Relaxed surfaces of LaBi3SnTi3 (Fmmm)

Miller indices refer to the conventional cell with roughly a = 5.9 Å, b = 10.3 Å, c = 25.4 Å. A slab's termination, or an adsorbate's site, needn't be the most stable one. Unless it was free, the lattice is the bulk crystal's, which may come from another functional.

A (001) slab (6 Bi, 2 La, 2 Sn and 6 Ti atoms), relaxed in r2SCAN:
16
Lattice="5.9302 0 0 2.9651 5.1515 0 0 0 25.5971" pbc="T T F"
La 0 0 7.91
Bi 2.965 1.716 8.122
Bi 5.93 3.436 8.122
Ti 2.965 0 10.477
Ti 1.483 2.576 10.476
Ti 4.448 2.576 10.476
Bi 0 0 11.116
Sn 2.965 1.716 12.799
Sn 5.93 3.435 12.799
Bi 0 0 14.482
Ti 2.965 0 15.12
Ti 1.483 2.576 15.121
Ti 4.448 2.576 15.121
Bi 2.965 1.716 17.475
Bi 5.93 3.436 17.475
La 0 0 17.687

A (111) slab (18 Bi, 6 La, 6 Sn and 18 Ti atoms), relaxed in r2SCAN:
48
Lattice="5.9439 0 0 1.4791 13.0229 0 0 0 30.0875" pbc="T T F"
Bi 2.98 2.809 7.831
Ti 5.944 3.049 8.168
Bi 1.504 9.117 8.27
La 2.992 5.988 8.553
Sn 5.886 0.548 9.225
Bi 4.423 8.816 9.688
Bi 5.983 5.304 9.831
Ti 2.853 11.218 9.787
Ti 6.034 11.16 9.76
Ti 1.467 2.729 10.428
Ti 4.443 2.802 10.459
Sn 2.996 0.312 10.835
La 1.51 8.127 11.543
Bi 2.911 4.933 11.718
Ti 4.444 10.669 12.085
Bi 1.471 11.315 12.307
Bi 5.94 1.693 12.859
Ti 2.971 2.314 12.965
Bi 4.5 8.067 13.298
La 5.921 4.92 13.454
Sn 4.429 12.677 14.194
Ti 2.977 10.184 14.63
Ti 5.945 10.237 14.643
Bi 1.462 7.747 14.951
Bi 3.002 4.261 15.136
Ti 4.464 1.772 15.444
Ti 1.488 1.825 15.457
Sn 1.514 12.354 15.893
La 4.488 7.088 16.633
Bi 5.909 3.942 16.79
Ti 1.494 9.695 17.123
Bi 4.469 10.316 17.228
Bi 2.993 0.694 17.781
Ti 5.965 1.34 18.002
Bi 1.554 7.076 18.369
La 2.955 3.882 18.544
Sn 1.469 11.696 19.253
Ti 5.965 9.207 19.629
Ti 2.997 9.28 19.66
Ti 1.612 0.79 20.301
Ti 4.375 0.848 20.327
Bi 4.425 6.705 20.256
Bi 5.985 3.193 20.4
Sn 4.523 11.46 20.863
La 1.472 6.021 21.535
Bi 2.961 2.892 21.818
Ti 4.464 8.96 21.919
Bi 1.485 9.199 22.256

A (011) slab (18 Bi, 6 La, 6 Sn and 18 Ti atoms), relaxed in r2SCAN:
48
Lattice="5.9302 0 0 0 13.767 0 0 0 29.5916" pbc="T T F"
Bi 0 3.178 7.875
Bi 2.965 6.47 8.425
Ti 0 5.97 8.594
Bi 2.965 13.474 8.777
Sn 0 8.719 9.294
La 2.965 3.324 9.378
Ti 1.433 11.177 9.39
Ti 4.497 11.177 9.39
La 0 0.672 10.358
Sn 2.965 9.223 10.817
Bi 0 4.174 10.894
Ti 1.458 6.737 10.936
Ti 4.472 6.737 10.936
Ti 2.965 12.041 11.558
Bi 0 11.504 11.863
Bi 2.965 1.096 12.1
Bi 2.965 4.912 12.607
Bi 0 8.314 13.097
Ti 2.965 7.765 13.302
Bi 0 1.798 13.826
Ti 1.481 13.085 13.91
Ti 4.449 13.085 13.91
Sn 2.965 10.567 14.044
La 0 5.31 14.376
La 2.965 2.674 15.216
Sn 0 11.184 15.547
Ti 1.484 8.666 15.682
Ti 4.446 8.666 15.682
Bi 2.965 6.186 15.765
Ti 0 0.219 16.29
Bi 2.965 13.437 16.494
Bi 0 3.072 16.984
Bi 0 6.888 17.492
Bi 2.965 10.247 17.728
Ti 0 9.71 18.033
Ti 1.507 1.247 18.656
Ti 4.423 1.247 18.656
Bi 2.965 3.81 18.697
Sn 0 12.528 18.775
La 2.965 7.312 19.234
La 0 4.66 20.213
Ti 1.532 10.574 20.202
Ti 4.398 10.574 20.202
Sn 2.965 13.032 20.297
Bi 0 8.277 20.814
Ti 2.965 2.014 20.998
Bi 0 1.514 21.167
Bi 2.965 4.806 21.717

A (131) slab (24 Bi, 8 La, 8 Sn and 24 Ti atoms), relaxed in r2SCAN:
64
Lattice="10.2792 0 0 2.5659 12.853 0 0 0 26.9183" pbc="T T F"
Bi 5.888 8.576 8.093
Ti 2.443 2.213 8.172
Ti 7.678 2.369 8.2
Bi 9.563 8.221 8.443
La 2.733 7.932 8.605
Ti 7.727 10.406 8.93
Sn 6.123 12.759 9.048
Sn 9.243 12.796 8.959
Bi 3.279 4.635 9.125
Bi 2.6 11.102 9.058
Bi 10.219 1.7 9.335
Ti 5.1 2.353 9.337
Bi 6.869 4.726 9.333
La 10.255 5.006 9.716
Ti 5.151 10.338 10.224
Ti 10.314 10.425 10.195
Ti 7.682 2.095 10.786
Ti 2.53 2.153 10.797
La 7.687 7.577 11.289
Bi 11.1 7.845 11.362
Bi 4.312 7.859 11.492
Ti 2.565 10.128 11.796
Bi 7.74 10.8 11.824
Sn 4.257 12.486 12.001
Sn 11.141 12.486 12.05
Bi 5.121 1.374 12.155
Ti 10.255 2.018 12.312
La 5.082 4.658 12.336
Bi 8.497 4.356 12.459
Bi 1.708 4.348 12.554
Ti 10.321 9.945 13.211
Ti 5.15 10.029 13.239
Ti 2.579 1.793 13.679
Ti 7.687 1.878 13.707
Bi 6.021 7.474 14.365
Bi 9.511 7.466 14.459
La 2.647 7.164 14.582
Ti 7.754 9.804 14.606
Bi 2.608 10.449 14.763
Sn 6.038 12.19 14.918
Sn 9.433 12.189 14.868
Bi 10.268 1.023 15.094
Ti 5.164 1.694 15.122
Bi 3.417 3.964 15.426
Bi 6.908 3.977 15.556
La 10.322 4.245 15.629
Ti 5.199 9.67 16.121
Ti 10.326 9.727 16.133
Ti 7.694 1.398 16.723
Ti 2.579 1.484 16.695
La 7.753 6.816 17.203
Bi 11.139 7.096 17.585
Ti 2.629 9.469 17.581
Bi 7.79 10.122 17.584
Bi 4.451 7.187 17.793
Bi 5.13 0.72 17.86
Sn 4.172 11.916 17.87
Ti 10.282 1.416 17.988
Sn 11.331 11.879 17.959
La 4.996 3.89 18.313
Bi 8.445 3.601 18.476
Ti 10.331 9.453 18.718
Ti 5.286 9.609 18.746
Bi 1.841 3.246 18.826

A (112) slab (30 Bi, 10 La, 10 Sn and 30 Ti atoms), relaxed in r2SCAN:
80
Lattice="5.9439 0 0 -0.0274 27.525 0 0 0 28.6789" pbc="T T F"
Bi 5.888 22.015 7.863
Ti 2.919 21.862 8.23
Bi 5.862 1.696 8.366
Sn 2.926 24.534 8.795
Ti 4.347 26.944 8.977
Ti 1.479 26.958 8.978
La 5.884 19.007 9.151
Bi 1.435 15.822 9.428
Bi 1.729 6.004 9.639
La 2.826 2.744 9.899
Bi 4.529 9.363 10.338
Bi 2.903 19.93 10.265
Ti 4.427 22.515 10.429
Ti 1.468 22.564 10.393
Sn 5.89 25.008 10.413
Ti 1.567 8.707 10.589
Bi 4.462 16.373 10.763
Ti 5.935 0.311 11.149
Sn 1.564 11.538 11.221
La 4.586 6.245 11.338
Ti 0.095 14.01 11.288
Ti 2.873 14.06 11.259
Bi 2.931 27.312 11.423
Bi 5.879 3.115 11.771
Bi 0.029 20.626 12.063
La 1.421 17.445 12.418
Bi 2.951 24.018 12.607
Sn 4.439 12.12 12.709
Ti 0.045 9.659 12.832
Ti 5.92 23.402 12.835
Bi 1.503 7.109 12.949
Ti 3.007 9.588 12.857
Bi 2.998 3.728 13.31
Ti 4.443 15 13.449
Ti 4.455 1.219 13.522
Ti 1.484 1.283 13.486
Sn 0.011 26.251 13.555
Bi 1.475 14.454 13.745
La 2.981 20.96 13.77
Bi 4.349 17.821 14.136
Bi 4.553 7.785 14.543
La 5.922 4.646 14.909
Bi 1.483 11.151 14.934
Sn 2.92 26.88 15.124
Ti 4.46 10.605 15.23
Ti 1.474 24.322 15.192
Ti 4.447 24.386 15.157
Bi 5.904 21.878 15.369
Bi 1.456 18.497 15.73
Ti 2.982 2.204 15.844
Ti 2.913 15.947 15.847
Ti 5.895 16.018 15.822
Sn 4.463 13.486 15.97
Bi 0.007 1.588 16.072
La 1.537 8.161 16.26
Bi 2.929 4.979 16.616
Bi 3.023 22.49 16.908
La 4.316 19.361 17.341
Bi 0 25.818 17.256
Ti 0.085 11.546 17.42
Ti 2.863 11.596 17.391
Sn 1.394 14.068 17.458
Ti 2.967 25.294 17.53
Bi 4.44 9.232 17.916
Ti 1.391 16.899 18.09
Ti 4.475 3.09 18.25
Sn 3.012 0.598 18.266
Ti 1.49 3.042 18.286
Bi 4.373 16.243 18.341
Bi 0.056 5.675 18.414
La 0.132 22.862 18.78
Bi 1.229 19.602 19.04
Bi 1.523 9.784 19.251
La 3.018 6.598 19.528
Ti 1.452 26.173 19.7
Ti 4.528 26.187 19.702
Sn 0.032 1.072 19.884
Bi 3.04 23.91 20.313
Ti 0.039 3.744 20.449
Bi 3.014 3.591 20.816

A (331) slab (42 Bi, 14 La, 14 Sn and 42 Ti atoms), relaxed in r2SCAN:
112
Lattice="5.9439 0 0 1.4791 38.3865 0 0 0 28.1912" pbc="T T F"
Bi 1.491 33.963 7.815
Sn 5.865 0.197 8.298
Bi 2.977 27.666 8.291
Bi 5.959 4.841 8.406
Ti 5.94 27.957 8.594
La 2.986 30.91 8.56
Ti 6.027 36.206 8.965
Ti 2.836 36.269 8.98
Bi 4.415 33.875 9.244
Ti 1.357 2.405 9.27
Ti 4.549 2.472 9.264
La 1.519 7.761 9.505
Bi 5.959 21.069 9.608
Bi 1.508 11.016 9.673
Sn 2.984 0.105 9.758
Bi 2.934 4.744 9.842
Ti 4.477 10.613 9.914
Bi 1.503 14.762 9.899
Bi 5.976 30.414 9.943
Sn 5.884 25.621 9.954
Ti 4.471 15.115 10.178
La 1.509 18.031 10.242
Ti 4.555 23.301 10.805
Ti 1.373 23.357 10.826
Ti 1.471 27.946 10.873
Ti 4.427 28.023 10.899
Bi 4.51 8.04 10.972
Bi 2.949 20.97 11.001
La 1.5 33.434 11.224
Ti 4.439 36.037 11.362
Bi 1.466 36.689 11.499
Sn 4.441 12.766 11.573
Bi 4.5 17.534 11.578
Sn 2.99 25.603 11.6
Bi 5.932 1.665 11.716
Ti 2.962 2.334 11.665
Bi 2.909 30.307 11.845
La 5.974 4.926 11.86
Ti 2.966 10.325 12.203
Ti 5.952 10.381 12.193
Ti 5.948 15.065 12.449
Ti 2.968 15.113 12.462
Bi 1.455 7.936 12.852
Bi 4.492 33.608 12.905
La 5.984 20.5 13.013
Sn 1.511 12.664 13.152
Ti 2.96 23.1 13.182
Sn 4.421 38.27 13.233
Bi 5.934 23.763 13.293
Bi 5.937 27.26 13.407
Bi 3.021 4.546 13.508
Bi 1.443 17.39 13.518
Ti 2.964 27.885 13.454
La 5.933 30.536 13.603
Ti 2.971 35.861 13.944
Ti 5.941 35.921 13.948
Ti 4.467 2.121 14.244
Ti 1.494 2.181 14.248
La 4.476 7.507 14.588
Ti 1.501 10.157 14.737
Bi 3.022 20.652 14.673
Bi 1.443 33.497 14.683
Bi 4.472 10.782 14.785
Bi 4.475 14.28 14.898
Ti 1.505 14.942 15.009
Sn 2.954 25.378 15.039
Sn 1.522 38.159 14.958
La 4.424 17.542 15.178
Bi 5.917 4.434 15.286
Bi 3.01 30.107 15.339
Ti 1.497 22.929 15.729
Ti 4.46 22.978 15.742
Ti 1.498 27.717 15.988
Ti 4.456 27.662 15.998
Bi 1.555 7.735 16.347
La 4.434 33.116 16.332
Ti 1.503 35.708 16.526
Bi 4.477 36.377 16.476
Sn 1.475 12.44 16.591
Bi 5.909 20.509 16.613
Sn 5.967 25.276 16.618
Bi 2.999 1.354 16.692
Ti 5.97 2.005 16.829
La 2.965 4.609 16.967
Bi 1.516 17.073 17.19
Bi 5.899 30.003 17.22
Ti 5.981 10.02 17.292
Ti 2.994 10.097 17.318
Ti 3.092 14.685 17.365
Ti 5.854 14.741 17.386
La 2.956 20.012 17.95
Ti 5.938 22.927 18.013
Bi 4.433 7.628 18.248
Sn 4.525 12.422 18.237
Bi 2.962 23.28 18.293
Ti 5.932 27.43 18.277
Bi 1.53 33.299 18.349
Sn 1.48 37.938 18.434
Bi 2.957 27.026 18.518
Bi 4.45 16.974 18.583
La 2.946 30.281 18.686
Bi 5.993 4.168 18.947
Ti 3.108 35.638 18.921
Ti 5.86 35.571 18.927
Ti 1.629 1.773 19.211
Ti 4.381 1.836 19.226
La 1.479 7.132 19.631
Ti 4.468 10.085 19.597
Bi 4.45 33.202 19.785
Bi 1.488 10.377 19.9
Sn 4.544 37.845 19.893
Bi 2.974 4.079 20.377

A (110) slab (30 Bi, 10 La, 10 Sn and 30 Ti atoms), relaxed in r2SCAN:
80
Lattice="5.9439 0 0 0 25.5336 0 0 0 27.6635" pbc="T T F"
Bi 0.019 4.646 7.832
Bi 0.019 20.887 7.832
Sn 5.856 0 8.028
Bi 1.503 10.92 8.748
Bi 1.503 14.614 8.748
Ti 4.543 2.338 8.844
La 1.518 7.65 8.757
La 1.518 17.884 8.757
Ti 4.543 23.196 8.844
Ti 1.352 2.268 8.852
Ti 1.352 23.265 8.852
Ti 4.469 10.536 9.005
Ti 4.469 14.998 9.005
Bi 2.928 4.645 9.269
Bi 2.928 20.889 9.269
Sn 2.982 0 9.483
Bi 4.507 8.015 10.192
Bi 4.507 17.518 10.192
Sn 4.438 12.767 10.551
Ti 2.958 2.35 11.242
Ti 2.958 23.184 11.242
Bi 5.929 1.686 11.339
La 0.027 4.952 11.27
Ti 0.006 10.422 11.286
Ti 2.96 10.366 11.296
Ti 0.006 15.111 11.286
Ti 2.96 15.168 11.296
La 0.027 20.581 11.27
Bi 5.929 23.848 11.339
Bi 1.447 8.015 12.079
Sn 1.508 12.767 12.141
Bi 1.447 17.518 12.079
Bi 3.019 4.674 12.945
Bi 3.019 20.86 12.945
Sn 2.94 0 12.966
Ti 4.465 2.296 13.832
Ti 1.493 2.359 13.832
La 4.465 7.694 13.832
Ti 1.493 10.345 13.832
Bi 4.465 10.985 13.832
Bi 4.465 14.548 13.832
Ti 1.493 15.189 13.832
La 4.465 17.839 13.832
Ti 1.493 23.175 13.832
Ti 4.465 23.238 13.832
Sn 0.046 0 14.698
Bi 5.911 4.674 14.719
Bi 5.911 20.86 14.719
Sn 1.478 12.767 15.522
Bi 1.539 8.015 15.585
Bi 1.539 17.518 15.585
Bi 3.001 1.686 16.325
Bi 3.001 23.848 16.325
Ti 0.027 2.35 16.421
La 2.959 4.952 16.393
Ti 0.026 10.366 16.367
Ti 2.98 10.422 16.378
Ti 2.98 15.111 16.378
Ti 0.026 15.168 16.367
La 2.959 20.581 16.393
Ti 0.027 23.184 16.421
Sn 4.492 12.767 17.112
Bi 4.423 8.015 17.472
Bi 4.423 17.518 17.472
Sn 0.004 0 18.181
Bi 0.058 4.645 18.395
Bi 0.058 20.889 18.395
Ti 4.46 10.536 18.658
Ti 4.46 14.998 18.658
Ti 1.633 2.268 18.812
Ti 4.387 2.338 18.82
Ti 4.387 23.196 18.82
Ti 1.633 23.265 18.812
La 1.468 7.65 18.907
Bi 1.483 10.92 18.915
Bi 1.483 14.614 18.915
La 1.468 17.884 18.907
Sn 3.074 0 19.636
Bi 2.967 4.646 19.832
Bi 2.967 20.887 19.832

A (100) slab (24 Bi, 8 La, 8 Sn and 24 Ti atoms), relaxed in r2SCAN:
64
Lattice="10.303 0 0 5.1515 12.7668 0 0 0 27.5003" pbc="T T F"
Ti 7.611 2.249 8.254
Ti 12.763 10.518 8.254
Bi 8.565 4.67 9.014
Bi 3.413 8.097 9.014
Bi 12.048 4.566 9.126
Bi 6.896 8.201 9.126
Sn 8.765 0 9.254
La 5.144 5.129 9.327
La 10.296 7.638 9.327
Bi 5.144 1.827 9.407
Bi 10.295 10.939 9.407
Ti 10.316 2.357 9.479
Ti 5.165 10.41 9.479
Sn 1.637 0 9.554
Ti 2.595 2.367 10.776
Ti 7.742 2.353 10.848
Ti 7.747 10.4 10.776
Ti 12.893 10.414 10.848
Bi 3.481 4.72 12.231
Bi 6.812 4.723 12.247
La 10.298 5.011 12.179
La 5.147 7.756 12.179
Bi 8.633 8.046 12.231
Bi 11.964 8.044 12.247
Sn 3.402 0 12.319
Sn 6.909 0 12.329
Bi 10.333 1.749 12.31
Ti 5.146 2.323 12.309
Ti 10.298 10.444 12.309
Bi 5.181 11.018 12.31
Ti 7.737 2.41 13.749
Ti 12.889 10.357 13.749
Ti 2.586 2.41 13.751
Ti 7.737 10.357 13.751
Sn 1.758 0 15.172
Sn 8.553 0 15.181
Bi 5.181 1.749 15.19
Ti 10.298 2.323 15.191
Ti 5.146 10.444 15.191
Bi 10.333 11.018 15.19
Bi 8.633 4.72 15.269
Bi 11.964 4.723 15.254
La 5.147 5.011 15.322
La 10.298 7.756 15.322
Bi 3.481 8.046 15.269
Bi 6.812 8.044 15.254
Ti 2.59 2.353 16.653
Ti 7.747 2.367 16.724
Ti 7.742 10.414 16.653
Ti 12.898 10.4 16.724
Sn 6.788 0 17.946
Ti 5.165 2.357 18.021
Ti 10.316 10.41 18.021
Bi 10.295 1.827 18.094
Bi 5.144 10.939 18.094
Sn 3.613 0 18.247
La 10.296 5.129 18.174
La 5.144 7.638 18.174
Bi 6.896 4.566 18.374
Bi 12.048 8.201 18.374
Bi 3.413 4.67 18.487
Bi 8.565 8.097 18.487
Ti 2.46 2.249 19.247
Ti 7.611 10.518 19.247

A (121) slab (36 Bi, 12 La, 12 Sn and 36 Ti atoms), relaxed in r2SCAN:
96
Lattice="13.1066 0 0 -2.6831 15.4796 0 0 0 27.239" pbc="T T F"
Bi 8.563 3.825 7.766
Bi 8.23 7.218 8.074
Bi 2.437 1.452 8.275
Ti 1.343 9.436 8.567
La 5.554 2.22 8.675
Sn -0.019 4.709 8.662
Ti 10.486 5.766 8.684
Ti 9.172 13.404 8.874
Bi 4.529 5.34 9.038
Sn -0.703 7.758 9.131
La 6.93 10.078 9.146
Ti 1.967 6.659 9.257
Bi 3.856 8.873 9.443
Ti 0.46 14.463 9.448
Ti 10.841 3.18 9.52
Bi 6.495 13.548 9.502
Bi 10.035 10.849 9.644
Ti 2.262 3.801 10.007
Bi 8.561 1.545 10.075
Bi 0.349 11.557 10.109
Ti 9.817 7.979 10.366
Ti 11.051 0.182 10.472
Sn -2.075 14.61 10.469
La 3.567 11.992 10.688
La 7.583 4.806 10.867
Sn 0.008 2.241 11.037
Bi 2.643 15.192 11.001
Ti 1.275 8.799 11.104
Ti 2.69 1.059 11.204
Ti 8.808 12.908 11.418
Bi 10.768 5.299 11.528
Bi 4.594 3.182 11.671
Bi 7.226 8.058 11.673
Bi 1.027 5.865 11.941
Ti 0.226 13.742 12.094
Bi 6.502 11.375 12.242
Ti 10.438 2.366 12.274
La 4.221 6.497 12.284
Sn -1.351 8.903 12.349
Ti 9.123 10.119 12.373
La 5.547 14.624 12.843
Ti 2.009 3.208 12.992
Ti 0.621 10.963 13.022
Sn -2.024 12.191 13.031
Bi 3.239 9.666 13.083
Ti 9.512 7.348 13.306
Bi 8.731 15.178 13.341
Bi 7.854 2.462 13.505
Bi 2.57 13.018 13.734
Bi 1.693 0.302 13.898
Ti 0.912 8.132 13.933
Sn 12.448 3.288 14.208
Ti 9.802 4.517 14.217
Bi 7.185 5.814 14.156
Ti 8.415 12.272 14.247
La 4.876 0.856 14.396
Ti 1.3 5.361 14.866
Sn 11.774 6.577 14.89
Bi 3.922 4.105 14.997
La 6.203 8.983 14.955
Ti -0.015 13.113 14.965
Ti 10.197 1.737 15.145
Bi 9.397 9.615 15.298
Bi 3.198 7.422 15.566
Bi 5.83 12.298 15.568
Bi -0.345 10.18 15.711
Ti 1.616 2.572 15.821
Ti 7.733 14.421 16.035
Ti 9.149 6.68 16.135
Bi 7.78 0.287 16.238
Sn 10.416 13.238 16.202
La 2.84 10.673 16.372
La 6.857 3.487 16.551
Sn 12.499 0.87 16.77
Ti -0.627 15.298 16.767
Ti 0.607 7.5 16.873
Bi 10.074 3.923 17.13
Ti 8.161 11.679 17.232
Bi 1.862 13.935 17.164
Bi 0.389 4.631 17.595
Bi 3.928 1.932 17.737
Ti -0.417 12.299 17.72
Ti 9.964 1.017 17.791
Bi 6.568 6.606 17.796
Ti 8.456 8.821 17.982
La 3.493 5.401 18.093
Sn 11.127 7.721 18.108
Bi 5.895 10.139 18.201
Ti 1.251 2.075 18.365
Ti -0.062 9.713 18.555
Sn 10.442 10.77 18.577
La 4.869 13.259 18.564
Ti 9.081 6.043 18.672
Bi 7.986 14.027 18.964
Bi 2.194 8.262 19.165
Bi 1.86 11.654 19.473

A (012) slab (18 Bi, 6 La, 6 Sn and 18 Ti atoms), relaxed in r2SCAN:
48
Lattice="5.9302 0 0 2.9651 16.4056 0 0 0 28.1211" pbc="T T F"
Bi 2.965 15.369 7.556
La 2.965 0.276 8.824
Ti 4.505 13.414 8.859
Ti 7.356 13.414 8.859
Bi 2.965 8.798 9.32
Ti 5.93 8.297 9.618
Sn 5.93 11.085 9.556
Bi 5.93 5.456 9.659
Bi 5.93 1.355 10.269
Ti 2.965 14.922 10.637
Sn 2.965 12.031 10.866
La 2.965 6.085 11.095
Bi 5.93 14.445 11.144
Bi 2.965 2.505 11.563
Ti 4.468 9.701 11.706
Ti 7.392 9.701 11.706
Bi 5.93 7.272 12.36
Ti 1.483 0.195 12.526
Ti 4.447 0.195 12.526
La 5.93 3.816 12.677
Bi 5.93 11.815 13.288
Sn 2.965 14.251 13.444
Ti 2.965 11.364 13.681
Bi 2.965 8.453 13.855
Bi 2.965 4.717 14.266
Ti 2.965 1.807 14.44
Sn 5.93 15.325 14.677
Bi 5.93 1.355 14.833
La 5.93 9.354 15.444
Ti 4.447 12.975 15.595
Ti 7.413 12.975 15.595
Bi 5.93 5.898 15.761
Ti 1.462 3.469 16.415
Ti 4.468 3.469 16.415
Bi 2.965 10.665 16.558
La 2.965 7.085 17.026
Bi 2.965 15.131 16.978
Sn 2.965 1.139 17.255
Ti 5.93 14.653 17.485
Bi 5.93 11.815 17.852
Ti 5.93 4.874 18.503
Bi 5.93 7.714 18.462
Sn 5.93 2.086 18.565
Bi 2.965 4.373 18.801
La 2.965 12.894 19.297
Ti 4.391 16.162 19.262
Ti 7.47 16.162 19.262
Bi 5.93 14.207 20.565

A (013) slab (24 Bi, 8 La, 8 Sn and 24 Ti atoms), relaxed in r2SCAN:
64
Lattice="5.9302 0 0 0 20.0457 0 0 0 31.5338" pbc="T T F"
Bi 0 17.367 7.705
La 2.965 18.851 8.715
Ti 1.542 15.718 9.377
Ti 4.389 15.718 9.377
Bi 0 0.224 9.928
Sn 2.965 13.556 10.489
Bi 0 11.281 10.688
Ti 0 17.55 10.822
Bi 2.965 1.523 10.93
Ti 2.965 10.832 11.076
Bi 2.965 17.147 11.441
Sn 0 14.748 11.6
Bi 2.965 8.047 11.651
La 0 3.049 11.802
Ti 1.482 19.524 12.366
Ti 4.448 19.524 12.366
La 0 8.95 12.932
Ti 1.503 12.621 12.862
Ti 4.427 12.621 12.862
Bi 2.965 4.213 13.054
Sn 0 17.417 13.723
Ti 2.965 1.44 13.889
Bi 2.965 10.366 13.96
Bi 2.965 15.007 14.015
Bi 0 5.591 14.148
Bi 0 1.083 14.379
Ti 0 14.634 14.479
Sn 2.965 18.721 14.746
La 2.965 7.081 14.97
Bi 0 11.799 15.199
Ti 1.485 3.449 15.451
Ti 4.445 3.449 15.451
Ti 1.485 16.596 16.083
Ti 4.445 16.596 16.083
Bi 0 8.247 16.335
La 2.965 12.965 16.564
Sn 2.965 1.325 16.788
Ti 0 5.412 17.055
Bi 0 18.963 17.155
Bi 0 14.455 17.386
Bi 2.965 5.039 17.519
Bi 2.965 9.68 17.574
Ti 2.965 18.606 17.645
Sn 0 2.629 17.811
Bi 2.965 15.832 18.48
La 0 11.096 18.602
Ti 1.503 7.424 18.672
Ti 4.427 7.424 18.672
Ti 1.482 0.521 19.168
Ti 4.448 0.521 19.168
La 0 16.997 19.732
Sn 0 5.297 19.934
Bi 2.965 11.999 19.883
Bi 2.965 2.899 20.093
Ti 2.965 9.214 20.458
Bi 2.965 18.523 20.604
Ti 0 2.496 20.712
Bi 0 8.764 20.846
Sn 2.965 6.489 21.045
Bi 0 19.822 21.606
Ti 1.542 4.327 22.156
Ti 4.389 4.327 22.156
La 2.965 1.194 22.819
Bi 0 2.678 23.829

A (153) slab (36 Bi, 12 La, 12 Sn and 36 Ti atoms), relaxed in r2SCAN with the first 34 atoms held:
96
Lattice="14.9899 0 0 -7.3544 13.7124 0 0 0 26.5029" pbc="T T F"
Bi -2.822 6.678 11.093
Bi 4.57 0.03 11.615
Bi 3.25 11.013 11.731
Ti 5.47 6.571 11.792
Bi -1.032 9.561 11.798
Ti -5.66 13.404 11.781
Ti -1.119 4.464 11.876
Sn 6.466 13.085 12.015
La 6.586 2.744 12.142
La 0.452 12.571 12.464
Sn 0.572 2.23 12.59
Ti 8.157 10.852 12.73
Ti 12.698 1.911 12.824
Bi 8.07 5.754 12.808
Ti 1.568 8.744 12.813
Bi 3.788 4.302 12.874
Bi 9.822 1.573 12.991
Bi 9.86 8.638 13.512
Bi 0.904 5.908 13.629
Ti 3.124 1.466 13.689
Bi 11.612 4.456 13.695
Ti 6.984 8.299 13.678
Ti 4.171 13.071 13.773
Sn 4.12 7.98 13.913
La -3.114 11.351 14.039
La -1.894 7.466 14.361
Sn 5.862 10.838 14.488
Ti 5.811 5.746 14.627
Bi 5.724 0.649 14.705
Ti -0.778 3.639 14.711
Ti 2.998 10.519 14.722
Bi -5.913 12.91 14.772
Bi 0.122 10.18 14.888
Bi 7.514 3.532 15.41
Bi 9.217 10.279 7.669
Bi 11.06 6.019 8.063
Bi 0.306 7.364 8.173
Ti 6.508 9.841 8.244
Ti 2.406 2.94 8.352
Sn 3.65 9.654 8.417
Ti 11.026 0.867 8.457
La -3.569 12.931 8.522
La -2.502 8.992 8.722
Bi -0.409 11.606 8.691
Sn 5.224 12.326 8.701
Bi 5.043 2.315 8.786
Ti -1.397 5.235 9.036
Bi 0.943 0.719 9.122
Ti 5.304 7.441 9.101
Ti 2.354 12.141 9.117
Bi 6.915 5.201 9.496
Bi 8.601 1.031 9.757
Ti 7.791 11.708 9.839
Bi 12.944 2.433 9.908
Ti 1.186 9.568 9.895
Ti 4.072 4.76 9.99
Sn 1.17 4.593 10.096
La 8.932 7.849 10.187
La 10.114 3.995 10.588
Sn 2.904 7.324 10.696
Ti 11.284 0.125 10.94
Ti 2.846 2.248 10.876
Bi -4.604 10.843 10.869
Ti 0.007 7.029 11.058
Bi 6.16 9.413 11.066
Bi 13.522 0.798 15.437
Ti 4.685 3.181 15.445
Ti 1.846 7.962 15.627
Ti 8.398 10.086 15.563
Bi 1.942 13.079 15.634
Sn 1.789 2.886 15.807
La 9.568 6.216 15.915
La 10.75 2.361 16.316
Sn 3.522 5.617 16.407
Ti 0.62 5.451 16.513
Ti 3.506 0.642 16.608
Bi 6.738 7.777 16.594
Bi -3.909 9.179 16.745
Ti 4.537 12.215 16.664
Bi -2.223 5.009 17.007
Ti -0.611 2.769 17.402
Bi 3.749 9.491 17.381
Ti -5.017 11.781 17.386
Ti 6.089 4.975 17.467
Bi -0.351 7.895 17.717
La 7.194 1.219 17.781
Sn 7.104 11.597 17.802
Bi -2.253 12.317 17.812
Ti 8.655 9.343 18.046
La 0.907 10.991 17.981
Sn 1.042 0.556 18.086
Ti 2.286 7.27 18.151
Ti 13.174 0.369 18.259
Bi 4.387 2.847 18.33
Bi 8.622 4.191 18.44
Bi 3.11 13.644 18.834
